Relaxed structures from a DFT study of Si on C's site near the interface of SiO2 on the polar faces of 4H-SiC

They can include metastable forms and reference structures, such as a clean host or a free molecule. Learned potentials proposed many of the starting structures, and made any amorphous part.

A periodic cell (C181H16O126Si241), relaxed in HSE06:
564
Lattice="10.6704 11.089 0 -11.524 11.089 0 -0.8096 0.6209 25.9901" pbc="T T T"
C 4.059 4.635 0.511
C 3.632 15.722 0.509
C 3.168 7.626 0.634
C 2.74 18.712 0.632
C 0.969 5.301 0.729
C -4.941 6.861 0.707
C 6.154 6.864 0.709
C -2.823 9.029 0.708
C 8.272 9.031 0.711
C -3.559 12.134 0.736
C 7.536 12.135 0.741
C -6.59 12.723 0.651
C 4.508 12.722 0.657
C 0.542 16.389 0.73
C 1.885 2.381 0.765
C -1.085 3.052 0.798
C -1.913 6.067 0.813
C 0.183 8.289 0.813
C -5.792 9.816 0.784
C 5.305 9.817 0.791
C -8.781 10.56 0.764
C 2.318 10.561 0.769
C -0.671 11.201 0.775
C 10.422 11.202 0.775
C 1.461 13.47 0.77
C -1.509 14.14 0.798
C -4.492 14.98 0.782
C 6.605 14.978 0.786
C -2.34 17.157 0.809
C -0.247 19.378 0.808
Si 2.751 5.854 1.175
Si -7.898 13.987 1.236
Si 3.201 13.986 1.241
Si 2.324 16.94 1.176
Si -6.221 8.084 1.333
Si 4.875 8.086 1.339
Si -4.063 10.325 1.274
Si 7.034 10.326 1.28
Si -5.788 16.22 1.297
Si 5.309 16.217 1.298
Si 1.465 19.907 1.345
Si 0.604 3.579 1.39
Si -2.362 4.32 1.398
Si -0.227 6.585 1.443
Si -3.244 7.321 1.354
Si 1.895 8.819 1.351
Si -1.116 9.499 1.384
Si -7.064 11.042 1.362
Si 4.034 11.043 1.37
Si -10.066 11.75 1.385
Si 1.033 11.75 1.389
Si -4.927 13.265 1.351
Si 6.17 13.264 1.359
Si 0.181 14.668 1.393
Si -2.787 15.41 1.392
Si -0.654 17.674 1.441
Si -3.671 18.411 1.355
Si -1.544 20.589 1.384
Si -1.89 12.452 1.502
Si 9.205 12.454 1.507
C 2.75 5.847 3.123
C 2.324 16.93 3.126
C -3.222 7.319 3.236
C -6.218 8.068 3.213
C 4.877 8.072 3.222
C 1.905 8.806 3.237
C -4.062 10.311 3.19
C 7.035 10.312 3.197
C -7.063 11.034 3.238
C 4.036 11.035 3.247
C -4.927 13.241 3.234
C 6.168 13.239 3.243
C -7.906 13.989 3.16
C 3.195 13.986 3.166
C -5.796 16.203 3.195
C 5.3 16.199 3.197
C -3.648 18.408 3.237
C 1.475 19.892 3.229
C 0.615 3.608 3.263
C -2.363 4.357 3.268
C -0.222 6.572 3.294
C -1.098 9.521 3.264
C -10.058 11.756 3.261
C 1.043 11.756 3.266
C -1.918 12.474 3.333
C 9.175 12.477 3.34
C 0.194 14.697 3.268
C -2.787 15.45 3.261
C -0.649 17.661 3.292
C -1.525 20.61 3.264
Si 2.335 4.132 3.81
Si 4.447 6.341 3.824
Si -4.507 8.572 3.835
Si 6.591 8.571 3.838
Si -8.342 12.267 3.848
Si -6.214 14.479 3.834
Si 4.883 14.475 3.845
Si 1.916 15.214 3.823
Si 4.021 17.428 3.822
Si 1.07 18.159 3.85
Si 0.211 1.895 3.924
Si -0.654 4.845 3.893
Si -3.661 5.595 3.856
Si 1.496 7.074 3.852
Si -1.517 7.805 3.891
Si -7.493 9.299 3.852
Si 3.607 9.307 3.869
Si 0.618 10.026 3.883
Si -2.372 10.75 3.9
Si 8.726 10.75 3.903
Si -5.351 11.516 3.852
Si 5.745 11.517 3.865
Si 2.759 12.267 3.859
Si -0.214 12.984 3.923
Si -3.218 13.724 3.878
Si 7.871 13.722 3.894
Si -1.078 15.933 3.892
Si -4.087 16.684 3.855
Si -1.943 18.893 3.891
Si 0.192 21.115 3.881
C 2.33 4.139 5.71
C -3.658 5.597 5.745
C 4.453 6.343 5.729
C 1.491 7.078 5.746
C -4.509 8.567 5.735
C 6.59 8.564 5.737
C -7.494 9.287 5.735
C -5.353 11.505 5.739
C -8.342 12.262 5.745
C -3.21 13.726 5.747
C -6.211 14.473 5.729
C 4.887 14.467 5.743
C 1.919 15.213 5.732
C -4.082 16.684 5.747
C 4.027 17.428 5.724
C 1.067 18.159 5.744
C 0.202 1.898 5.797
C -0.658 4.852 5.77
C -1.515 7.809 5.771
C 3.607 9.304 5.761
C 0.62 10.031 5.775
C -2.375 10.756 5.781
C 8.725 10.754 5.782
C 5.745 11.504 5.755
C 2.76 12.261 5.759
C -0.222 12.986 5.794
C 7.871 13.721 5.772
C -1.078 15.939 5.768
C -1.939 18.896 5.772
C 0.196 21.119 5.776
Si -7.066 11.003 6.346
Si -4.916 13.234 6.334
Si -7.928 13.999 6.344
Si 0.637 3.633 6.377
Si -2.372 4.363 6.371
Si 2.759 5.848 6.378
Si -0.218 6.581 6.37
Si -3.235 7.329 6.362
Si -6.214 8.062 6.364
Si 4.885 8.066 6.371
Si 1.907 8.801 6.389
Si -1.088 9.533 6.399
Si -4.085 10.28 6.396
Si 7.016 10.276 6.396
Si 4.039 11.025 6.39
Si -10.038 11.759 6.405
Si 1.058 11.758 6.401
Si -1.94 12.486 6.381
Si 9.153 12.484 6.386
Si 6.16 13.225 6.376
Si 3.189 13.98 6.385
Si 0.217 14.717 6.378
Si -2.791 15.451 6.368
Si -5.795 16.198 6.362
Si 5.302 16.198 6.357
Si 2.337 16.93 6.379
Si -0.641 17.666 6.368
Si -3.659 18.415 6.363
Si 1.481 19.882 6.383
Si -1.512 20.62 6.4
C -2.37 4.361 8.247
C -0.214 6.587 8.244
C -3.238 7.336 8.236
C -7.071 10.984 8.221
C -4.905 13.228 8.196
C -7.939 14.005 8.219
C -2.785 15.447 8.245
C 5.299 16.198 8.238
C -0.636 17.669 8.243
C -3.661 18.421 8.239
C 0.64 3.635 8.255
C 2.754 5.849 8.277
C -6.211 8.057 8.26
C 4.887 8.064 8.266
C -9.189 8.791 8.274
C 1.906 8.802 8.277
C -1.087 9.539 8.282
C -4.086 10.285 8.294
C 7.017 10.279 8.286
C 4.039 11.021 8.284
C -10.039 11.762 8.3
C 1.059 11.761 8.288
C -1.939 12.483 8.254
C 9.152 12.481 8.257
C 6.157 13.213 8.257
C 3.191 13.973 8.282
C 0.224 14.718 8.255
C -5.798 16.198 8.251
C 2.335 16.927 8.276
C -1.509 20.625 8.283
Si -6.641 12.742 8.701
Si -1.062 3.111 8.846
Si -1.936 6.119 8.823
Si -1.476 14.197 8.848
Si -4.52 14.946 8.834
Si 6.564 14.944 8.832
Si -2.356 17.204 8.824
Si 1.048 5.353 8.911
Si -4.933 6.825 8.886
Si -7.908 7.56 8.914
Si 3.186 7.573 8.915
Si 0.197 8.305 8.9
Si -2.801 9.049 8.905
Si -5.794 9.776 8.919
Si 5.312 9.784 8.921
Si -8.762 10.513 8.913
Si 2.337 10.526 8.913
Si -11.758 11.268 8.91
Si -0.655 11.268 8.905
Si -3.64 12.016 8.915
Si 7.45 12.006 8.914
Si 4.46 12.739 8.938
Si -9.616 13.503 8.924
Si 1.489 13.491 8.922
Si -7.5 15.703 8.916
Si 3.609 15.694 8.915
Si 0.629 16.434 8.908
Si -5.359 17.919 8.891
Si -0.227 19.386 8.899
Si -3.225 20.135 8.903
C -1.074 3.1 10.704
C -1.937 6.123 10.67
C -1.455 14.186 10.71
C 6.551 14.927 10.682
C -4.488 14.98 10.689
C -2.348 17.221 10.673
C 1.041 5.354 10.822
C -4.923 6.799 10.781
C -7.905 7.553 10.822
C 3.186 7.599 10.82
C 0.194 8.3 10.79
C -2.799 9.045 10.799
C -5.772 9.709 10.831
C 5.315 9.785 10.823
C -8.814 10.467 10.808
C 2.34 10.533 10.8
C -11.765 11.276 10.8
C -0.633 11.269 10.796
C -3.567 12.001 10.834
C 7.452 12.007 10.823
C -9.684 13.526 10.839
C 1.49 13.5 10.827
C 3.613 15.691 10.82
C -7.513 15.771 10.832
C 0.629 16.43 10.816
C -5.357 17.922 10.787
C -0.246 19.369 10.787
C -3.227 20.135 10.795
Si -6.643 12.742 10.907
C 4.458 12.737 10.865
Si -2.381 4.359 11.09
Si -2.756 15.469 11.104
Si -5.325 5.075 11.387
Si -0.265 6.57 11.397
Si -3.216 7.297 11.386
Si 1.894 8.818 11.417
Si -1.079 9.545 11.394
Si -4.075 10.28 11.445
Si 7.023 10.278 11.438
Si -10.052 11.766 11.413
Si 1.066 11.767 11.406
Si 6.182 13.247 11.448
Si -5.752 16.185 11.395
Si -0.681 17.649 11.395
Si -3.639 18.39 11.386
Si 1.443 19.85 11.424
Si -1.51 20.63 11.392
Si -1.514 1.426 11.451
Si 0.554 3.639 11.46
Si 2.744 5.894 11.46
Si -6.185 8.008 11.467
Si 4.902 8.066 11.463
Si 4.031 10.998 11.478
Si -1.881 12.506 11.456
Si 3.181 13.986 11.498
Si 0.19 14.712 11.455
Si 2.339 16.921 11.453
Si -7.135 10.752 11.6
Si -4.67 13.329 11.576
Si -8.102 14.171 11.635
C -2.364 4.342 12.813
C -2.772 15.419 12.832
C -5.28 5.072 13.268
C -0.29 6.537 13.298
C -3.199 7.268 13.28
C 1.877 8.807 13.29
C -1.079 9.561 13.263
C -4.076 10.279 13.332
C 7.023 10.277 13.326
C -10.044 11.767 13.27
C 1.06 11.769 13.263
C -5.703 16.171 13.277
C -0.707 17.621 13.293
C -3.618 18.357 13.28
C 1.448 19.869 13.304
C -1.505 20.646 13.26
C -1.515 1.452 13.427
C 0.548 3.634 13.419
C 2.772 5.873 13.371
C -6.18 8.037 13.415
C 4.92 8.057 13.403
C 4.027 10.979 13.401
C -1.92 12.542 13.439
C 6.198 13.262 13.379
C 0.147 14.716 13.406
C 2.359 16.939 13.357
C -7.09 10.923 13.499
C -4.844 13.28 13.489
C 3.162 14.006 13.46
C -7.981 14.054 13.571
Si -0.915 4.799 13.848
Si -3.465 5.436 13.79
Si -1.506 7.818 13.844
Si -1.311 15.891 13.848
Si -3.872 16.528 13.798
Si -1.924 18.903 13.842
Si -2.743 2.882 13.87
Si -6.543 6.282 13.927
Si 4.55 6.303 13.924
Si 1.412 7.09 13.901
Si -10.478 10.04 13.885
Si 0.619 10.053 13.884
Si -2.363 10.777 13.931
Si 8.731 10.773 13.926
Si -3.124 13.983 13.942
Si 0.995 18.147 13.902
Si 0.22 1.874 13.995
Si -4.436 8.521 13.96
Si 6.667 8.525 13.957
Si 3.557 9.219 14.03
Si -5.346 11.506 13.997
Si 5.748 11.516 13.966
Si -8.371 12.233 13.991
Si 2.743 12.233 13.961
Si -0.186 12.965 13.994
Si -6.167 14.517 13.996
Si 4.926 14.496 13.96
Si 1.827 15.278 14.04
Si 2.208 4.228 14.099
Si -7.551 9.175 14.087
C -2.387 4.409 15.131
C -2.757 15.529 15.153
H 1.247 7.177 15.347
H 0.838 18.197 15.351
O -1.564 7.945 15.474
O -10.434 10.206 15.529
O 0.668 10.223 15.528
O -1.981 19.032 15.472
O -6.317 6.139 15.556
O 4.778 6.175 15.554
O -4.11 8.559 15.59
O 6.995 8.558 15.586
O 3.323 8.947 15.648
O -2.365 10.511 15.561
O 8.737 10.509 15.556
O -5.464 11.507 15.611
O 5.641 11.532 15.583
O -8.585 12.11 15.619
O 2.534 12.112 15.591
O -5.996 14.745 15.623
O 5.089 14.704 15.59
O 0.418 1.65 15.656
O 1.895 4.547 15.695
O -7.797 8.87 15.688
O 0.015 12.758 15.654
O 1.569 15.559 15.657
Si -2.616 9.001 16.125
Si -3.034 20.088 16.122
H -2.405 4.448 16.215
Si -10.011 11.622 16.229
Si 1.108 11.639 16.219
H -2.763 15.59 16.237
Si -6.362 16.026 16.536
Si 4.751 15.982 16.522
H -0.708 1.769 17.086
Si 2.362 5.169 17.122
O 2.423 6.78 17.11
Si 3.072 8.266 17.113
Si 5.791 11.842 17.147
H -1.122 12.875 17.094
Si 1.966 16.19 17.103
O 1.999 17.803 17.132
Si -8.041 8.208 17.157
Si -5.313 11.829 17.169
O -4.08 12.852 17.336
O 7.022 12.866 17.328
O 3.448 15.628 17.407
O -7.683 15.671 17.392
O -4.838 5.267 17.656
O -2.361 8.942 17.692
O 4.458 12.556 17.744
O -5.292 16.398 17.68
O -2.776 20.028 17.69
O -6.583 8.169 17.837
O 4.53 8.198 17.789
O -9.89 11.473 17.828
O 1.22 11.51 17.821
O -6.645 12.552 17.756
O -1.082 1.556 17.949
O -5.05 10.398 17.892
O 6.061 10.413 17.871
O -1.508 12.651 17.949
O -9.04 9.071 18.092
O 2.086 9.126 18.064
O 1.068 15.632 18.325
O 1.491 4.622 18.368
Si -2.923 13.248 18.389
Si 8.177 13.25 18.389
O -2.39 3.782 18.515
O -2.833 14.871 18.51
Si 5.569 9.075 18.642
O -2.158 6.482 18.716
Si -5.537 9.061 18.669
O -2.592 17.567 18.716
Si -2.717 7.988 18.941
Si 1.475 10.34 18.941
Si -3.145 19.076 18.937
Si -9.634 10.308 18.95
O -4.754 19.166 19.046
O -4.326 8.07 19.063
Si -6.989 13.31 19.148
Si 4.126 13.302 19.148
Si -5.229 5.034 19.252
O -8.55 13.701 19.273
O 2.564 13.678 19.298
Si -5.667 16.135 19.273
O -6.065 14.581 19.418
O 5.05 14.571 19.426
Si -2.412 5.075 19.491
Si -2.844 16.16 19.491
Si 1.877 3.717 19.669
H -6.281 5.931 19.722
O 0.066 10.033 19.657
Si 1.452 14.778 19.66
O -0.372 21.108 19.67
O -3.348 12.55 19.785
O 7.747 12.55 19.783
H -6.714 17.026 19.764
O -6.246 9.554 20.018
O 4.847 9.551 19.992
O -3.887 5.231 20.135
O -4.316 16.315 20.146
O 0.523 3.01 20.203
O -8.598 10.657 20.167
O 2.506 10.675 20.166
O 0.099 14.078 20.205
O -2.048 8.6 20.261
O 4.546 12.244 20.283
O -6.584 12.257 20.294
O -2.488 19.682 20.266
O -1.743 15.933 20.642
O -1.322 4.853 20.654
Si -7.053 10.769 20.683
Si 4.056 10.766 20.673
Si -1.006 9.694 20.816
Si -1.446 20.775 20.826
O 2.438 4.647 20.9
O 2 15.741 20.873
Si -0.522 3.601 21.302
O -1.85 10.979 21.316
O 9.236 10.975 21.321
Si -2.852 12.253 21.285
Si 8.242 12.254 21.284
Si -0.946 14.683 21.297
O -1.562 2.461 21.741
O -1.991 13.551 21.745
O 1.054 6.695 21.768
O 0.629 17.785 21.762
O -0.236 9.014 22.068
O -0.676 20.098 22.079
Si 1.65 5.245 22.189
O -6.591 10.692 22.234
O 4.517 10.68 22.224
O -4.178 12.023 22.206
O 6.917 12.029 22.208
Si 1.226 16.333 22.174
O 0.405 4.221 22.498
O -0.018 15.309 22.489
Si 0.196 7.636 22.765
Si -0.231 18.719 22.765
Si -5.475 11.533 23.07
Si 5.622 11.529 23.067
O -1.124 6.795 23.223
O -1.549 17.873 23.218
O 2.526 5.503 23.524
O 2.109 16.582 23.507
O -6.292 12.669 23.846
O 4.795 12.658 23.843
O 1.146 7.926 24.049
O 0.72 19.003 24.048
O -2.267 4.463 24.125
O -2.692 15.55 24.124
O -7.413 14.792 24.236
O 3.694 14.789 24.24
O -1.342 2.034 24.337
O -6.023 5.996 24.32
O -7.164 8.186 24.283
O 3.933 8.187 24.283
O -4.423 8.25 24.297
O -8.724 10.114 24.344
O 2.383 10.121 24.349
O -4.931 10.655 24.299
O 6.165 10.654 24.299
O 0.001 11.248 24.349
O -11.1 11.255 24.347
O -1.759 13.122 24.337
O -6.451 17.086 24.324
O -4.85 19.339 24.3
O -2.386 10.38 24.354
O -8.893 12.668 24.375
O 2.199 12.675 24.383
O -2.815 21.469 24.356
Si -1.507 5.879 24.489
Si -1.932 16.964 24.489
Si -7.846 16.266 24.619
Si 3.253 16.263 24.613
Si -5.781 7.516 24.831
Si 5.315 7.518 24.834
Si -8.66 8.561 24.774
Si 2.439 8.567 24.776
Si -3.783 9.676 24.845
Si 7.313 9.677 24.847
Si -7.444 13.296 24.759
Si 3.653 13.293 24.763
Si -9.6 11.323 24.913
Si 1.5 11.325 24.918
Si -1.463 11.629 24.904
Si 9.63 11.631 24.904
Si -2.302 3.124 25.067
Si -2.722 14.21 25.066
O -0.1 5.668 25.309
O -0.526 16.753 25.31
O -2.544 6.765 25.372
O -4.07 13.23 25.352
O 7.019 13.233 25.356
O -2.967 17.856 25.368
H 0.993 3.01 25.662
H -0.646 8.865 25.709
H -6.631 10.446 25.682
H 4.466 10.449 25.689
H 0.569 14.098 25.666
H -5.271 15.591 25.678
H 5.826 15.585 25.682
H -1.08 19.954 25.705
